Relaxed surfaces of La2Pd3Pb5 (Cmc21)

Miller indices refer to the conventional cell with roughly a = 4.7 Å, b = 28.0 Å, c = 7.7 Å. A slab's termination, or an adsorbate's site, needn't be the most stable one. Unless it was free, the lattice is the bulk crystal's, which may come from another functional.

A (010) slab (4 La, 10 Pb and 6 Pd atoms), relaxed in r2SCAN:
20
Lattice="4.7108 0 0 0 7.6603 0 0 0 28.0402" pbc="T T F"
Pb 2.355 5.451 8.024
Pd 0 6.926 8.207
Pb 2.355 0.921 8.383
La 0 3.364 9.292
Pb 0 0.092 10.752
Pd 2.355 2.063 11.116
Pb 2.355 5.019 11.253
Pb 0 2.788 12.674
Pd 0 5.674 12.692
La 2.355 0.245 13.374
La 2.355 4.075 14.666
Pd 0 1.844 15.348
Pb 0 6.618 15.366
Pb 2.355 1.189 16.787
Pd 2.355 5.894 16.924
Pb 0 3.922 17.288
La 0 7.194 18.748
Pb 2.355 4.751 19.657
Pd 0 3.096 19.833
Pb 2.355 1.621 20.016

A (041) slab (8 La, 20 Pb and 12 Pd atoms), relaxed in r2SCAN with the first 17 atoms held:
40
Lattice="4.7108 0 0 -2.3554 20.6705 0 0 0 25.244" pbc="T T F"
Pd 2.355 17.055 10.724
Pb 2.355 14.095 10.753
Pd 0 3.944 11.026
Pb 0 18.64 11.44
Pb 2.355 2.549 11.521
Pb 0 11.528 11.515
Pd 0 8.595 11.597
La 2.355 5.981 11.996
La 0 0.273 12.282
La 0 15.16 12.962
Pd 2.355 12.676 13.192
La 2.355 9.761 13.528
Pb 2.355 17.51 13.595
Pb 0 4.153 13.953
Pb 0 7.441 14.202
Pd 0 18.903 14.389
Pb 2.355 1.135 14.558
La 0 9.442 8.129
Pb 2.355 11.961 8.319
Pd 2.355 7.216 8.483
La 2.355 4.076 8.632
Pb 2.355 19.208 8.902
Pb 0 1.687 8.978
Pb 0 16.041 9.243
Pd 0 13.14 9.339
Pb 0 6.344 9.519
Pd 2.355 0.32 9.83
Pb 2.355 9.265 10.309
Pb 0 12.002 14.7
Pd 2.355 5.918 14.945
Pb 2.355 14.856 15.376
Pd 0 2.108 15.7
Pb 2.355 19.772 16.048
Pd 0 9.59 16.118
Pd 0 14.089 16.426
Pb 0 17.05 16.508
Pb 2.355 3.47 16.651
Pb 2.355 8.316 16.948
La 2.355 11.748 16.939
La 0 5.912 17.009

A (021) slab (8 La, 20 Pb and 12 Pd atoms), relaxed in r2SCAN with the first 14 atoms held:
40
Lattice="4.7108 0 0 -2.3554 15.8502 0 0 0 28.9433" pbc="T T F"
Pd 2.355 12.373 12.033
Pd 0 3.464 12.576
Pb 2.355 9.674 12.855
La 2.355 5.888 13.165
Pb 2.355 2.41 13.876
La 0 11.58 14.398
Pb 2.355 13.98 14.417
Pd 0 15.46 14.402
Pb 0 7.905 14.526
Pb 0 4.625 15.206
Pd 2.355 8.966 15.729
La 0 1.221 15.98
Pd 2.355 3.823 16.451
Pb 2.355 11.656 16.831
Pb 0 4.006 8.255
Pb -0.002 0.851 8.38
La 2.355 13.553 9.394
Pd 2.355 5.183 9.601
Pd -0.001 15.617 9.718
Pb 2.356 8.06 9.939
Pb 2.355 2.574 10.324
Pb -0.001 11.024 10.518
Pb 0 5.819 10.901
Pd 0 8.52 11.783
Pb 0 13.972 11.9
La -0.001 0.601 11.968
Pb 0.001 14.541 17.133
Pb 2.356 6.596 17.348
Pb 0 9.348 17.325
Pb 2.356 1.806 18.403
Pd 0 12.049 18.44
Pd 2.356 15.83 18.688
La 0 4.417 18.817
Pd 0 7.225 19.183
La 2.356 9.309 19.58
Pb 2.355 12.835 19.812
La 0 15.05 20.482
Pd 2.356 3.393 20.627
Pb 2.355 6.227 20.71
Pb 0.001 1.771 21.012

A (001) slab (16 La, 40 Pb and 24 Pd atoms), relaxed in r2SCAN with the first 32 atoms held:
80
Lattice="9.4217 0 0 -2.3554 13.8761 0 0 0 31.0585" pbc="T T F"
Pb 2.355 11.224 12.924
Pb 7.066 11.224 12.924
Pb 0 5.667 13.306
Pb 4.711 5.667 13.306
Pd 0 12.527 13.626
Pd 4.711 12.527 13.626
Pd 0 2.907 13.891
Pd 4.711 2.907 13.891
Pb 2.355 8.023 13.914
Pb 7.066 8.023 13.914
Pb 2.355 1.356 14.519
Pb 7.066 1.356 14.519
Pd 0 7.676 15.48
Pd 4.711 7.676 15.48
La 2.355 4.744 15.578
La 7.066 4.744 15.578
Pb 0 10.497 15.745
Pb 4.711 10.497 15.745
La 2.355 13.175 15.787
La 7.066 13.175 15.787
Pb 0 2.653 16.755
Pb 4.711 2.653 16.755
Pb 2.355 8.209 17.136
Pb 7.066 8.209 17.136
Pd 2.355 1.35 17.456
Pd 7.066 1.35 17.456
Pb 0 5.853 17.745
Pb 4.711 5.853 17.745
Pd 2.355 10.969 17.721
Pd 7.066 10.969 17.721
Pb 0 12.52 18.349
Pb 4.711 12.52 18.349
Pb 0.012 10.628 8.157
Pb 4.653 10.606 8.169
La 7.065 13.243 8.377
La 2.333 13.275 8.386
La 2.34 4.636 8.647
Pd 0.072 7.964 8.724
Pb -0.147 2.61 8.88
Pb 4.84 2.64 8.892
Pb 6.778 8.327 8.859
Pb 2.741 8.114 9.12
Pd 7.046 1.185 9.761
Pd 2.351 1.324 9.757
Pb 5.004 5.838 10.036
Pb -0.35 5.635 10.068
Pd 2.359 10.877 10.085
Pd 7.04 10.906 10.099
Pb -0.007 12.488 10.724
Pb 4.7 12.474 10.732
Pd 2.386 6.232 11.55
La 0.01 8.942 11.483
Pd 7.048 6.163 11.831
La 4.723 9.074 11.777
La 0.004 0.734 11.948
Pb 7.039 3.338 11.858
Pb 2.361 3.414 11.889
La 4.692 0.735 11.952
La 4.72 9.117 19.218
Pd 2.358 6.343 19.268
La -0.01 9.143 19.321
Pb 7.071 3.432 19.424
Pd 7.058 6.306 19.425
Pb 2.338 3.489 19.489
La -0.004 0.658 19.782
La 4.712 0.684 19.764
Pb 2.319 11.247 20.82
Pb 7.132 11.204 20.906
Pb 4.47 5.929 21.041
Pb 0.212 5.973 21.029
Pd 4.73 12.777 21.103
Pd -0.002 12.983 21.059
Pd 4.795 3.044 21.283
Pd -0.082 3.051 21.266
Pd 4.741 9.944 21.725
Pb 6.969 8.012 21.826
Pb 2.379 8.235 21.877
Pb 2.359 1.745 22.146
Pb 7.075 1.424 22.202
La 7.065 4.645 22.492
